Relaxed point defects in SrZr4N6 (Cmcm)

Each is one defect in a periodic cell, named by the atoms that it adds and removes. Nearby atoms may have rearranged, and its site needn't be the most stable one. Unless it was free, the lattice is the bulk crystal's, which may come from another functional.

N in place of one Sr atom (N61Sr9Zr40, charge +1), loosely relaxed in r2SCAN:
110
Lattice="-8.1127 -5.4023 0 8.1127 -5.4023 0 0 0 16.8536" pbc="T T T"
N -6.478 -5.438 0.021
N 6.481 -5.438 0.023
Zr 0 -9.305 0.784
Zr -4.845 -3.983 0.775
Zr -1.611 -4.012 0.78
Zr 1.61 -4.012 0.778
Zr 4.844 -3.982 0.776
N 0.003 -2.519 1.182
N -1.644 -7.967 1.334
N 1.648 -7.968 1.333
N -3.204 -2.559 1.32
N 3.206 -2.559 1.32
Zr 6.503 -6.438 2.049
Zr -6.502 -6.438 2.05
Zr -3.268 -6.545 2.343
Zr 3.27 -6.544 2.342
Zr 0.001 -6.422 2.421
N -0.001 -10.542 2.481
N -4.904 -5.165 2.502
N -1.68 -5.163 2.484
N 1.68 -5.163 2.483
N 4.905 -5.165 2.503
N -1.187 -1.828 4.123
N 1.19 -1.822 4.127
Sr -1.674 -9.187 4.212
Sr 1.677 -9.187 4.211
N -3.374 -7.321 4.209
N 0 -7.316 4.214
N 3.374 -7.319 4.209
Sr -2.939 -3.749 4.213
Sr 2.939 -3.748 4.213
N -0.002 -1.858 4.679
N -4.931 -5.181 5.902
N -1.683 -5.161 5.942
N 1.687 -5.161 5.943
N 4.934 -5.181 5.9
N 0.001 -10.438 5.956
Zr 0.002 -6.415 6.014
Zr -3.284 -6.545 6.086
Zr 3.29 -6.544 6.085
Zr -1.543 -1.067 6.293
Zr 1.553 -1.066 6.293
N -1.649 -7.959 7.101
N 1.655 -7.959 7.103
N -3.201 -2.568 7.093
N 3.205 -2.566 7.092
N 0.003 -2.544 7.307
Zr -4.86 -3.999 7.629
Zr 4.863 -4.002 7.627
Zr 0 -9.302 7.654
Zr -1.617 -4.013 7.658
Zr 1.617 -4.014 7.659
N -6.483 -5.455 8.382
N 6.487 -5.455 8.383
N 0.002 -5.426 8.432
N 3.263 -5.422 8.448
N -3.256 -5.423 8.45
Zr -4.854 -6.852 9.245
Zr 4.86 -6.852 9.247
Zr -1.628 -6.844 9.211
Zr 1.632 -6.843 9.211
Zr 0.002 -1.48 9.287
N 3.248 -8.289 9.749
N -3.245 -8.289 9.751
N 0.002 -8.276 9.76
N -1.633 -2.881 9.818
N 1.636 -2.882 9.817
Zr -1.622 -9.716 10.776
Zr 1.626 -9.718 10.775
Zr -3.24 -4.331 10.762
Zr 0.001 -4.345 10.774
Zr 3.243 -4.331 10.761
N -4.881 -5.706 10.959
N -1.625 -5.718 10.956
N 1.63 -5.717 10.956
N 4.888 -5.706 10.96
N 0.002 -0.269 10.979
N -1.623 -8.953 12.642
N 1.63 -8.953 12.641
Sr -3.249 -7.072 12.629
Sr 0.001 -7.072 12.627
Sr 3.253 -7.071 12.628
N -3.251 -3.576 12.638
N 0.004 -3.579 12.639
N 3.258 -3.576 12.637
Sr -1.623 -1.688 12.63
Sr 1.626 -1.687 12.63
N -4.881 -5.704 14.309
N -1.623 -5.724 14.318
N 1.627 -5.724 14.317
N 4.884 -5.704 14.309
N 0.002 -0.276 14.302
Zr -1.622 -9.717 14.501
Zr 1.623 -9.717 14.5
Zr -3.234 -4.331 14.504
Zr 0.001 -4.346 14.495
Zr 3.235 -4.33 14.504
N -3.247 -8.286 15.528
N 0.001 -8.289 15.546
N 3.247 -8.285 15.527
N -1.627 -2.882 15.467
N 1.628 -2.881 15.467
Zr -4.846 -6.851 16.009
Zr 4.85 -6.852 16.008
Zr 0.001 -1.484 15.986
Zr -1.625 -6.836 16.065
Zr 1.627 -6.835 16.064
N -3.246 -5.42 16.818
N 0.001 -5.417 16.848
N 3.249 -5.419 16.818

N in place of one Sr atom (N61Sr9Zr40, charge +3), loosely relaxed in r2SCAN:
110
Lattice="-8.1127 -5.4023 0 8.1127 -5.4023 0 0 0 16.8536" pbc="T T T"
N -6.461 -5.445 0.043
N 0.002 -5.412 0.006
N 6.465 -5.447 0.042
Zr 0 -9.262 0.797
Zr -4.823 -3.965 0.766
Zr -1.609 -4.014 0.788
Zr 1.609 -4.012 0.789
Zr 4.825 -3.968 0.768
N 0.001 -2.507 1.208
N -1.642 -7.963 1.339
N 1.646 -7.964 1.338
N -3.204 -2.554 1.318
N 3.21 -2.555 1.318
Zr -6.487 -6.389 1.944
Zr 6.49 -6.387 1.944
Zr -3.264 -6.553 2.337
Zr 3.268 -6.554 2.335
Zr 0.001 -6.405 2.429
N 0.002 -10.566 2.497
N -4.903 -5.161 2.504
N -1.683 -5.156 2.492
N 1.684 -5.156 2.491
N 4.905 -5.161 2.505
Sr -1.66 -9.194 4.208
Sr 1.664 -9.192 4.211
N -3.367 -7.314 4.213
N 0 -7.323 4.213
N 3.368 -7.312 4.213
Sr -3.061 -3.823 4.212
Sr 3.065 -3.827 4.212
N -0.002 -2.141 4.214
N 1.168 -2.052 4.217
N -1.171 -2.04 4.211
N -0.001 -10.565 5.926
N -4.904 -5.16 5.918
N -1.683 -5.155 5.933
N 1.684 -5.155 5.934
N 4.908 -5.159 5.919
Zr 0.002 -6.403 5.997
Zr -3.265 -6.552 6.088
Zr 3.269 -6.55 6.089
Zr -6.488 -6.386 6.479
Zr 6.489 -6.39 6.48
N -1.643 -7.964 7.084
N 1.649 -7.964 7.084
N -3.207 -2.555 7.106
N 3.208 -2.553 7.106
N 0.004 -2.508 7.216
Zr 0.001 -9.26 7.626
Zr -1.61 -4.012 7.635
Zr 1.611 -4.014 7.637
Zr -4.824 -3.969 7.658
Zr 4.822 -3.966 7.658
N -6.463 -5.446 8.381
N 0.001 -5.411 8.419
N 6.465 -5.444 8.38
N -3.241 -5.413 8.453
N 3.246 -5.413 8.452
Zr -1.624 -6.821 9.207
Zr 1.627 -6.82 9.206
Zr -4.835 -6.853 9.289
Zr 4.839 -6.854 9.29
Zr 0.001 -1.501 9.314
N -3.244 -8.283 9.747
N 0.002 -8.289 9.708
N 3.246 -8.284 9.745
N -1.622 -2.873 9.817
N 1.624 -2.873 9.817
Zr -1.622 -9.699 10.779
Zr 1.624 -9.7 10.779
Zr -3.228 -4.326 10.774
Zr 0.001 -4.344 10.785
Zr 3.23 -4.326 10.774
N -4.883 -5.69 10.966
N -1.623 -5.719 10.955
N 1.628 -5.719 10.954
N 4.889 -5.689 10.966
N 0.002 -0.26 10.958
N -1.616 -8.94 12.639
N 1.623 -8.94 12.638
Sr -3.25 -7.062 12.639
Sr 0.002 -7.051 12.639
Sr 3.253 -7.061 12.639
N -3.248 -3.565 12.639
N 0.004 -3.572 12.639
N 3.254 -3.564 12.639
Sr -1.62 -1.674 12.639
Sr 1.623 -1.673 12.638
N -4.884 -5.689 14.312
N -1.623 -5.719 14.323
N 1.628 -5.718 14.323
N 4.889 -5.69 14.311
N 0.003 -0.26 14.319
Zr -1.622 -9.7 14.499
Zr 1.624 -9.7 14.497
Zr -3.228 -4.326 14.504
Zr 0 -4.343 14.494
Zr 3.231 -4.326 14.505
N -3.243 -8.284 15.532
N 3.246 -8.285 15.531
N -1.623 -2.871 15.461
N 1.625 -2.873 15.46
N 0.002 -8.288 15.57
Zr -4.834 -6.853 15.988
Zr 4.836 -6.854 15.987
Zr 0.003 -1.502 15.963
Zr -1.625 -6.819 16.071
Zr 1.629 -6.82 16.07
N -3.242 -5.412 16.826
N 3.245 -5.411 16.827

N in place of one Sr atom (N61Sr9Zr40, charge +2, atomic moments summing to 0.7 μB), loosely relaxed in r2SCAN:
110
Lattice="-8.1127 -5.4023 0 8.1127 -5.4023 0 0 0 16.8536" pbc="T T T"
N -6.472 -5.442 0.04
N 0.001 -5.412 0.006
N 6.476 -5.442 0.041
Zr 0.001 -9.282 0.793
Zr -4.834 -3.979 0.776
Zr -1.61 -4.008 0.789
Zr 1.61 -4.009 0.788
Zr 4.833 -3.978 0.777
N 0.003 -2.506 1.21
N -1.646 -7.966 1.34
N 1.651 -7.966 1.339
N -3.207 -2.556 1.328
N 3.21 -2.556 1.328
Zr -6.495 -6.413 2.017
Zr 6.498 -6.415 2.015
Zr -3.263 -6.542 2.344
Zr 3.266 -6.54 2.344
Zr 0.002 -6.414 2.427
N 0 -10.548 2.491
N -4.901 -5.161 2.514
N -1.676 -5.156 2.494
N 1.677 -5.156 2.493
N 4.905 -5.161 2.514
N -1.184 -1.906 4.143
N 1.188 -1.905 4.143
Sr -1.667 -9.19 4.206
Sr 1.67 -9.189 4.206
N -3.368 -7.321 4.21
N 0 -7.326 4.212
N 3.367 -7.319 4.21
Sr -2.988 -3.765 4.213
Sr 2.99 -3.766 4.212
N 0.001 -2.031 4.531
N 0 -10.528 5.934
N -4.911 -5.17 5.901
N -1.676 -5.154 5.929
N 1.679 -5.154 5.929
N 4.915 -5.17 5.9
Zr 0.002 -6.411 5.997
Zr -3.262 -6.546 6.078
Zr 3.265 -6.545 6.078
Zr -6.5 -6.42 6.382
Zr 6.503 -6.42 6.383
N -1.647 -7.966 7.084
N 1.653 -7.967 7.085
N -3.202 -2.557 7.089
N 3.205 -2.556 7.089
N 0.003 -2.522 7.249
Zr 0 -9.29 7.626
Zr -4.838 -3.984 7.642
Zr -1.61 -4.012 7.642
Zr 1.61 -4.013 7.643
Zr 4.838 -3.984 7.641
N -6.468 -5.451 8.366
N 6.471 -5.452 8.366
N -3.244 -5.419 8.446
N 0.001 -5.421 8.42
N 3.249 -5.418 8.445
Zr -1.625 -6.838 9.208
Zr 1.628 -6.837 9.208
Zr 4.848 -6.851 9.264
Zr -4.845 -6.85 9.263
Zr 0.002 -1.493 9.288
N -3.247 -8.29 9.741
N 0.002 -8.291 9.725
N 3.249 -8.29 9.741
N -1.626 -2.876 9.81
N 1.628 -2.877 9.811
Zr -1.623 -9.707 10.777
Zr 1.625 -9.709 10.777
Zr -3.231 -4.33 10.768
Zr 0.001 -4.344 10.778
Zr 3.233 -4.33 10.768
N -4.881 -5.699 10.958
N -1.622 -5.723 10.952
N 1.626 -5.723 10.951
N 4.886 -5.699 10.959
N 0.002 -0.267 10.959
N -1.621 -8.952 12.64
N 1.627 -8.951 12.64
Sr -3.248 -7.069 12.635
Sr 0.001 -7.067 12.637
Sr 3.251 -7.069 12.635
N -3.249 -3.573 12.638
N 0.003 -3.579 12.639
N 3.255 -3.572 12.639
Sr -1.621 -1.681 12.635
Sr 1.623 -1.681 12.634
N -4.88 -5.7 14.316
N -1.622 -5.723 14.324
N 1.626 -5.723 14.324
N 4.885 -5.7 14.316
N 0.002 -0.27 14.312
Zr -1.625 -9.71 14.503
Zr 1.627 -9.711 14.503
Zr -3.231 -4.33 14.508
Zr 0.001 -4.344 14.498
Zr 3.233 -4.33 14.508
N -3.246 -8.284 15.532
N 3.248 -8.284 15.532
N -1.623 -2.875 15.467
N 1.626 -2.875 15.467
N 0.002 -8.293 15.555
Zr -4.844 -6.85 16.01
Zr 4.848 -6.851 16.009
Zr 0.002 -1.489 15.981
Zr -1.622 -6.832 16.07
Zr 1.625 -6.832 16.07
N -3.239 -5.417 16.827
N 3.244 -5.417 16.828

N in place of one Zr atom (N61Sr10Zr39, charge +1), loosely relaxed in r2SCAN:
110
Lattice="-8.1127 -5.4023 0 8.1127 -5.4023 0 0 0 16.8536" pbc="T T T"
N -6.466 -5.468 0.018
N 6.475 -5.469 0.018
N -3.154 -5.472 0.092
N 3.16 -5.475 0.094
Zr -1.56 -3.996 0.73
Zr 1.557 -3.996 0.728
Zr -4.827 -4.047 0.799
Zr 4.825 -4.045 0.801
Zr 0.001 -9.262 0.881
N -1.759 -8.075 1.294
N 1.765 -8.074 1.29
N -3.208 -2.61 1.389
N 0.004 -2.57 1.354
N 3.213 -2.611 1.386
Zr -3.139 -6.609 2.306
Zr 3.147 -6.61 2.304
Zr -6.45 -6.502 2.329
Zr 6.458 -6.501 2.329
N 0.002 -10.513 2.54
N -1.187 -5.329 2.547
N 1.186 -5.337 2.547
N -4.781 -5.192 2.543
N 4.785 -5.193 2.543
N 0.002 -5.892 3.007
N -0.002 -6.821 3.963
Sr -1.584 -9.1 4.145
Sr 1.587 -9.099 4.145
N -3.211 -7.269 4.206
N 3.212 -7.269 4.207
Sr -3.254 -3.746 4.208
Sr 3.259 -3.745 4.211
N -1.648 -1.84 4.221
N 1.65 -1.84 4.22
Sr 0.001 -3.634 4.296
N 0.002 -10.47 5.857
N -4.862 -5.084 5.867
N -1.626 -5.079 5.879
N 1.626 -5.078 5.879
N 4.865 -5.087 5.866
Zr -6.483 -6.457 6.075
Zr -3.247 -6.484 6.079
Zr 3.25 -6.482 6.079
Zr 6.489 -6.457 6.075
Zr 0.001 -6.392 6.166
N -1.598 -7.911 7.038
N 1.603 -7.911 7.039
N -3.254 -2.52 7.071
N 0.004 -2.52 7.066
N 3.26 -2.522 7.07
Zr 0.001 -9.352 7.604
Zr -4.866 -3.967 7.615
Zr 4.867 -3.969 7.614
Zr -1.631 -3.942 7.627
Zr 1.632 -3.942 7.629
N 0.002 -5.419 8.307
N -6.487 -5.384 8.396
N -3.251 -5.384 8.399
N 3.256 -5.385 8.401
N 6.49 -5.384 8.397
Zr -4.866 -6.813 9.209
Zr -1.629 -6.825 9.213
Zr 1.634 -6.824 9.214
Zr 4.872 -6.813 9.21
Zr 0.003 -1.403 9.199
N -3.235 -8.247 9.74
N 0.001 -8.245 9.749
N 3.239 -8.246 9.742
N -1.62 -2.848 9.735
N 1.625 -2.847 9.736
Zr -1.62 -9.701 10.764
Zr 1.624 -9.701 10.764
Zr -3.243 -4.301 10.752
Zr 0.002 -4.273 10.791
Zr 3.246 -4.3 10.753
N -4.862 -5.68 10.94
N -1.609 -5.675 10.923
N 1.615 -5.675 10.924
N 4.868 -5.68 10.941
N 0.003 -0.278 10.936
Sr -3.239 -7.07 12.647
Sr 0.002 -7.071 12.635
Sr 3.243 -7.07 12.648
N -3.228 -3.558 12.63
N 3.237 -3.558 12.631
N 0.005 -3.533 12.641
Sr -1.619 -1.638 12.642
Sr 1.624 -1.637 12.641
N -1.62 -8.984 12.654
N 1.628 -8.984 12.653
N -1.629 -5.73 14.319
N 1.635 -5.729 14.319
N -4.848 -5.716 14.356
N 4.855 -5.717 14.357
N 0.003 -0.3 14.351
Zr 0 -4.352 14.541
Zr -6.477 -4.321 14.548
Zr -3.235 -4.323 14.497
Zr 3.241 -4.326 14.496
Zr 6.481 -4.321 14.548
N -3.27 -8.305 15.508
N 3.275 -8.304 15.506
N 0.001 -8.293 15.574
N -1.628 -2.914 15.578
N 1.632 -2.916 15.577
Zr -4.867 -6.881 16.068
Zr 4.871 -6.879 16.07
Zr -1.608 -6.846 16.093
Zr 1.612 -6.848 16.093
Zr 0.002 -1.369 16.115
N 0.004 -5.338 16.703

N in place of one Zr atom (N61Sr10Zr39, charge -1), loosely relaxed in r2SCAN:
110
Lattice="-8.1127 -5.4023 0 8.1127 -5.4023 0 0 0 16.8536" pbc="T T T"
Zr -4.841 -3.974 0.794
Zr -1.599 -3.996 0.816
Zr 1.596 -3.996 0.816
Zr 4.836 -3.973 0.793
Zr -0.002 -9.242 0.85
N -1.743 -8.011 1.269
N 1.743 -8.01 1.268
N -3.22 -2.512 1.292
N -0.002 -2.52 1.324
N 3.223 -2.513 1.294
Zr -6.458 -6.498 2.279
Zr -3.111 -6.46 2.292
Zr 3.114 -6.457 2.293
Zr 6.461 -6.495 2.279
N 0 -10.48 2.528
N -4.866 -5.129 2.533
N 4.866 -5.13 2.533
N -1.777 -4.953 2.555
N 1.783 -4.948 2.561
N 0.009 -6.693 3.029
N -0.005 -7.039 4.116
Sr 0.003 -3.854 4.069
Sr -1.65 -9.228 4.152
Sr 1.649 -9.225 4.153
N -3.125 -7.26 4.223
N 3.127 -7.263 4.223
Sr -3.259 -3.708 4.195
Sr 3.262 -3.705 4.196
N -1.617 -1.842 4.201
N 1.619 -1.841 4.203
N 0 -10.494 5.879
N -4.868 -5.121 5.885
N -1.579 -5.13 5.921
N 1.578 -5.131 5.92
N 4.868 -5.121 5.885
Zr -1.613 -1.114 6.049
Zr -3.226 -6.514 6.06
Zr 3.228 -6.515 6.058
Zr 1.614 -1.113 6.051
Zr -0.001 -6.37 6.459
N -1.603 -7.938 7.094
N 1.605 -7.938 7.095
N -3.252 -2.555 7.068
N 3.254 -2.555 7.068
N 0.001 -2.536 7.105
Zr 0 -9.393 7.626
Zr -4.871 -4.005 7.622
Zr 4.869 -4.007 7.624
Zr 1.659 -3.927 7.649
Zr -1.662 -3.928 7.65
N -6.49 -5.401 8.425
N -3.263 -5.395 8.431
N 0.001 -5.437 8.365
N 3.263 -5.396 8.432
N 6.491 -5.402 8.425
Zr -4.869 -6.809 9.232
Zr 4.871 -6.808 9.232
Zr 0.001 -1.422 9.223
Zr -1.65 -6.859 9.278
Zr 1.651 -6.859 9.278
N -1.62 -2.869 9.733
N 1.619 -2.869 9.733
N -3.242 -8.257 9.762
N 0 -8.264 9.787
N 3.243 -8.256 9.762
Zr -1.616 -9.716 10.806
Zr 1.615 -9.715 10.805
Zr -3.251 -4.298 10.781
Zr -0.001 -4.281 10.801
Zr 3.25 -4.298 10.78
N -4.866 -5.699 10.96
N -1.616 -5.688 10.952
N 1.617 -5.687 10.953
N 4.868 -5.699 10.961
N 0.001 -0.299 10.964
N -1.62 -8.956 12.649
N 1.623 -8.956 12.649
N -3.241 -3.55 12.625
N 3.243 -3.55 12.624
N 0.001 -3.54 12.624
Sr -3.247 -7.061 12.687
Sr 0 -7.056 12.68
Sr 3.246 -7.061 12.687
Sr -1.623 -1.651 12.7
Sr 1.622 -1.651 12.698
N -4.866 -5.675 14.325
N -1.626 -5.697 14.304
N 1.627 -5.696 14.304
N 4.865 -5.674 14.326
N 0.001 -0.263 14.332
Zr -3.234 -4.316 14.532
Zr 3.235 -4.314 14.532
Zr -1.636 -9.707 14.566
Zr 1.635 -9.706 14.566
Zr 0 -4.32 14.565
N -3.267 -8.277 15.486
N -0.002 -8.263 15.549
N 3.265 -8.275 15.485
N -1.63 -2.841 15.46
N 1.627 -2.84 15.458
Zr -4.871 -6.852 16.066
Zr 4.872 -6.852 16.069
Zr -1.605 -6.799 16.098
Zr 1.606 -6.804 16.096
Zr 0.001 -1.381 16.082
N 0.001 -5.337 16.72
N -6.475 -5.416 16.844
N -3.199 -5.431 16.842
N 3.197 -5.432 16.845
N 6.479 -5.414 16.844

N in place of one Zr atom (N61Sr10Zr39, charge +2, atomic moments summing to 0.7 μB), loosely relaxed in r2SCAN:
110
Lattice="-8.1127 -5.4023 0 8.1127 -5.4023 0 0 0 16.8536" pbc="T T T"
N -6.466 -5.463 0.015
N 6.472 -5.462 0.015
N -3.152 -5.472 0.089
N 3.158 -5.475 0.09
Zr -1.573 -3.966 0.68
Zr 1.57 -3.967 0.681
Zr -4.83 -4.056 0.793
Zr 4.828 -4.054 0.794
Zr 0.001 -9.257 0.884
N -1.763 -8.073 1.295
N 1.768 -8.071 1.29
N 0.003 -2.567 1.34
N -3.22 -2.602 1.398
N 3.226 -2.602 1.397
Zr -3.16 -6.621 2.291
Zr 3.164 -6.621 2.29
Zr -1.651 -1.109 2.323
Zr 1.656 -1.109 2.322
N 0.001 -10.516 2.539
N -1.187 -5.31 2.538
N 1.191 -5.31 2.539
N -4.787 -5.197 2.543
N 4.79 -5.197 2.543
N 0.002 -5.817 2.91
N 0.001 -6.782 3.83
Sr -1.601 -9.168 4.15
Sr 1.605 -9.168 4.15
N -3.152 -7.272 4.201
N 3.154 -7.273 4.201
Sr -3.256 -3.752 4.207
Sr 3.26 -3.751 4.208
N -1.655 -1.84 4.221
N 1.656 -1.839 4.22
Sr 0.002 -3.629 4.334
N 0.002 -10.478 5.863
N -4.856 -5.098 5.87
N -1.61 -5.098 5.886
N 1.613 -5.098 5.887
N 4.859 -5.098 5.87
Zr -6.482 -6.465 6.084
Zr -3.237 -6.495 6.084
Zr 3.241 -6.494 6.083
Zr 6.487 -6.465 6.084
Zr 0.001 -6.351 6.331
N -1.593 -7.911 7.054
N 1.599 -7.911 7.055
N -3.256 -2.529 7.068
N 0.003 -2.524 7.067
N 3.262 -2.529 7.068
Zr 0.002 -9.361 7.61
Zr -4.869 -3.98 7.619
Zr 4.871 -3.98 7.619
Zr -1.648 -3.929 7.642
Zr 1.649 -3.928 7.642
N 0.002 -5.428 8.31
N -6.485 -5.39 8.396
N -3.255 -5.387 8.4
N 3.26 -5.387 8.402
N 6.489 -5.39 8.397
Zr -4.864 -6.81 9.217
Zr -1.64 -6.84 9.242
Zr 1.646 -6.839 9.241
Zr 4.87 -6.809 9.217
Zr 0.003 -1.408 9.203
N -3.235 -8.25 9.747
N 3.239 -8.251 9.747
N -1.62 -2.857 9.725
N 1.625 -2.857 9.725
N 0.002 -8.251 9.764
Zr -1.617 -9.708 10.773
Zr 1.621 -9.708 10.772
Zr -3.244 -4.301 10.758
Zr 0.002 -4.272 10.795
Zr 3.248 -4.301 10.757
N -4.86 -5.685 10.944
N -1.607 -5.675 10.931
N 1.614 -5.674 10.931
N 4.866 -5.685 10.945
N 0.003 -0.286 10.939
Sr 0.002 -7.074 12.639
N -3.227 -3.551 12.628
N 3.236 -3.551 12.628
N 0.004 -3.523 12.636
Sr 1.625 -1.633 12.649
N -1.621 -8.982 12.655
N 1.628 -8.983 12.654
Sr -3.237 -7.068 12.652
Sr 3.242 -7.069 12.652
Sr -1.621 -1.633 12.65
N -1.625 -5.722 14.318
N 1.632 -5.722 14.317
N -4.847 -5.711 14.354
N 4.853 -5.71 14.355
N 0.003 -0.295 14.35
Zr -6.479 -4.317 14.545
Zr -3.239 -4.32 14.489
Zr 0.002 -4.349 14.525
Zr 3.241 -4.321 14.488
Zr 6.483 -4.316 14.546
N -3.264 -8.299 15.507
N 3.269 -8.299 15.506
N 0.001 -8.288 15.575
N -1.637 -2.911 15.578
N 1.641 -2.91 15.577
Zr -4.856 -6.875 16.056
Zr 4.858 -6.871 16.058
Zr -1.605 -6.842 16.086
Zr 1.61 -6.844 16.085
Zr 0.002 -1.349 16.114
N 0.004 -5.317 16.707

Sr in place of one N atom (N59Sr11Zr40, charge +1), loosely relaxed in r2SCAN:
110
Lattice="-8.1127 -5.4023 0 8.1127 -5.4023 0 0 0 16.8536" pbc="T T T"
N -6.465 -5.367 0.006
N 6.459 -5.36 0.006
Zr -1.778 -4.037 0.557
Zr 1.784 -4.041 0.558
Zr -4.895 -3.869 0.69
Zr 4.911 -3.86 0.695
Zr 0.009 -9.375 0.777
N -3.242 -2.429 1.301
N 3.239 -2.435 1.291
N -1.629 -7.857 1.351
N 1.625 -7.858 1.355
Zr -3.139 -6.468 2.32
Zr 3.146 -6.482 2.311
Zr 0.005 -6.445 2.316
Zr -6.249 -6.277 2.256
Zr 6.249 -6.276 2.253
N 0.004 -10.562 2.478
N -4.785 -4.984 2.516
N -1.563 -4.959 2.497
N 1.565 -4.956 2.496
N 4.788 -4.982 2.511
Sr 0 -2.91 2.57
N -1.587 -1.884 4.136
N 1.588 -1.886 4.136
Sr -1.609 -9.107 4.235
Sr 1.61 -9.106 4.235
N -3.239 -7.211 4.184
N -0.001 -7.166 4.243
N 3.237 -7.208 4.183
Sr -3.249 -3.736 4.194
Sr 3.25 -3.744 4.191
Sr 0.002 -4.032 4.864
N 0.001 -10.557 5.876
N -4.888 -5.142 5.883
N 4.89 -5.142 5.883
N -1.659 -5.215 6.034
N 1.66 -5.215 6.035
Zr -1.615 -1.142 6.035
Zr 1.619 -1.142 6.035
Zr -3.275 -6.522 6.104
Zr 3.278 -6.523 6.105
Zr 0.001 -6.654 6.22
N -1.608 -8.011 7.085
N 1.612 -8.011 7.084
N -3.244 -2.581 7.081
N 0.002 -2.62 7.062
N 3.248 -2.58 7.083
Zr -4.883 -4.009 7.625
Zr 4.884 -4.009 7.625
Zr 0.001 -9.484 7.652
Zr -1.658 -4.017 7.723
Zr 1.659 -4.016 7.722
N -6.499 -5.448 8.41
N -3.272 -5.435 8.443
N 3.275 -5.434 8.444
N 6.501 -5.448 8.411
N 0.001 -5.459 8.469
Zr -4.86 -6.842 9.222
Zr 4.863 -6.842 9.222
Zr 0.002 -1.462 9.234
Zr -1.617 -6.868 9.254
Zr 1.62 -6.867 9.254
N -3.241 -8.293 9.748
N 3.243 -8.293 9.748
N 0.001 -8.295 9.768
N -1.621 -2.891 9.75
N 1.623 -2.891 9.751
Zr -6.493 -4.324 10.769
Zr -3.258 -4.319 10.753
Zr 0 -4.329 10.768
Zr 3.259 -4.319 10.752
Zr 6.494 -4.324 10.77
N -4.874 -5.707 10.944
N 4.878 -5.707 10.944
N 0.002 -0.313 10.942
N -1.63 -5.708 10.95
N 1.633 -5.708 10.95
N -1.619 -8.945 12.62
N 1.626 -8.943 12.619
Sr 0.001 -7.052 12.632
Sr -3.244 -7.048 12.63
Sr 3.246 -7.046 12.63
N -3.247 -3.527 12.593
N 0.002 -3.538 12.61
N 3.253 -3.528 12.594
Sr -1.62 -1.644 12.646
Sr 1.623 -1.646 12.645
N -4.866 -5.673 14.281
N -1.626 -5.681 14.271
N 1.629 -5.683 14.271
N 4.869 -5.674 14.282
N 0.003 -0.283 14.283
Zr -1.617 -9.663 14.506
Zr 1.618 -9.666 14.502
Zr -3.261 -4.277 14.456
Zr 0.004 -4.284 14.486
Zr 3.265 -4.273 14.459
N -3.249 -8.287 15.474
N 0.003 -8.294 15.47
N 3.254 -8.283 15.478
N -1.63 -2.859 15.466
N 1.627 -2.863 15.458
Zr -4.855 -6.766 16.016
Zr -1.584 -6.78 15.998
Zr 1.582 -6.787 15.994
Zr 4.862 -6.771 16.011
Zr 0.006 -1.373 15.991
N -3.245 -5.377 16.786
N 0.003 -5.398 16.768
N 3.242 -5.376 16.788

Sr in place of one N atom (N59Sr11Zr40, charge +3, atomic moments summing to 1.1 μB), loosely relaxed in r2SCAN:
110
Lattice="-8.1127 -5.4023 0 8.1127 -5.4023 0 0 0 16.8536" pbc="T T T"
N -6.47 -5.38 0.03
N 6.467 -5.376 0.029
Zr -1.794 -4.08 0.546
Zr 1.799 -4.08 0.549
Zr -4.903 -3.848 0.71
Zr 4.912 -3.845 0.712
Zr 0.004 -9.39 0.793
N -1.624 -7.88 1.342
N 1.625 -7.881 1.344
N -3.243 -2.45 1.292
N 3.241 -2.452 1.284
Zr -3.133 -6.464 2.348
Zr 3.137 -6.472 2.344
Zr 0.003 -6.438 2.332
Zr -6.227 -6.277 2.296
Zr 6.228 -6.276 2.296
N 0.002 -10.597 2.472
N -4.773 -4.986 2.524
N -1.56 -4.962 2.481
N 1.563 -4.959 2.482
N 4.776 -4.984 2.521
Sr -0.001 -2.893 2.532
N -1.58 -1.889 4.124
N 1.58 -1.89 4.124
N -3.241 -7.202 4.189
N -0.001 -7.156 4.233
N 3.24 -7.201 4.189
Sr -3.253 -3.729 4.222
Sr 3.254 -3.734 4.221
Sr -1.606 -9.088 4.268
Sr 1.607 -9.089 4.267
Sr 0.002 -3.996 4.837
N 0.001 -10.556 5.871
N -4.889 -5.14 5.881
N 4.89 -5.141 5.881
N -1.644 -5.201 6.025
N 1.646 -5.201 6.026
Zr -1.616 -1.127 6.049
Zr 1.62 -1.127 6.048
Zr -3.269 -6.504 6.125
Zr 3.272 -6.505 6.126
Zr 0.002 -6.635 6.228
N -1.606 -8.004 7.084
N 1.61 -8.004 7.083
N -3.248 -2.575 7.076
N 0.003 -2.618 7.054
N 3.252 -2.574 7.077
Zr -4.885 -4.002 7.631
Zr 4.885 -4.002 7.631
Zr 0 -9.475 7.654
Zr -1.66 -4.009 7.728
Zr 1.66 -4.009 7.727
N -6.498 -5.448 8.404
N -3.272 -5.431 8.437
N 3.275 -5.431 8.438
N 6.501 -5.448 8.404
N 0.001 -5.453 8.47
Zr -1.616 -6.867 9.246
Zr 1.62 -6.866 9.246
Zr -4.859 -6.846 9.213
Zr 4.863 -6.846 9.213
Zr 0.002 -1.463 9.219
N -3.24 -8.293 9.746
N 3.242 -8.293 9.746
N 0.001 -8.294 9.765
N -1.621 -2.889 9.751
N 1.624 -2.889 9.751
Zr -6.493 -4.333 10.746
Zr -3.257 -4.327 10.739
Zr 3.259 -4.327 10.738
Zr 6.495 -4.333 10.747
Zr 0.001 -4.336 10.756
N -4.872 -5.706 10.941
N 4.876 -5.706 10.94
N 0.002 -0.312 10.935
N -1.629 -5.706 10.95
N 1.633 -5.706 10.95
N -1.619 -8.953 12.616
N 1.626 -8.951 12.616
Sr -3.241 -7.053 12.602
Sr 0.001 -7.06 12.605
Sr 3.244 -7.052 12.602
N -3.247 -3.529 12.598
N 0.003 -3.539 12.616
N 3.254 -3.53 12.597
Sr -1.622 -1.65 12.599
Sr 1.625 -1.652 12.599
N -4.868 -5.674 14.295
N -1.628 -5.677 14.282
N 1.632 -5.679 14.282
N 4.872 -5.676 14.297
N 0.002 -0.292 14.299
Zr -3.264 -4.29 14.432
Zr 3.266 -4.288 14.433
Zr -1.631 -9.669 14.471
Zr 1.632 -9.671 14.469
Zr 0.003 -4.29 14.469
N -3.239 -8.271 15.494
N 0.002 -8.276 15.477
N 3.242 -8.27 15.497
N -1.614 -2.84 15.506
N 1.616 -2.842 15.5
Zr -4.861 -6.779 16.029
Zr -1.585 -6.821 15.978
Zr 1.585 -6.825 15.975
Zr 4.866 -6.782 16.027
Zr 0.004 -1.365 15.974
N -3.246 -5.371 16.803
N 0.002 -5.39 16.776
N 3.245 -5.37 16.803
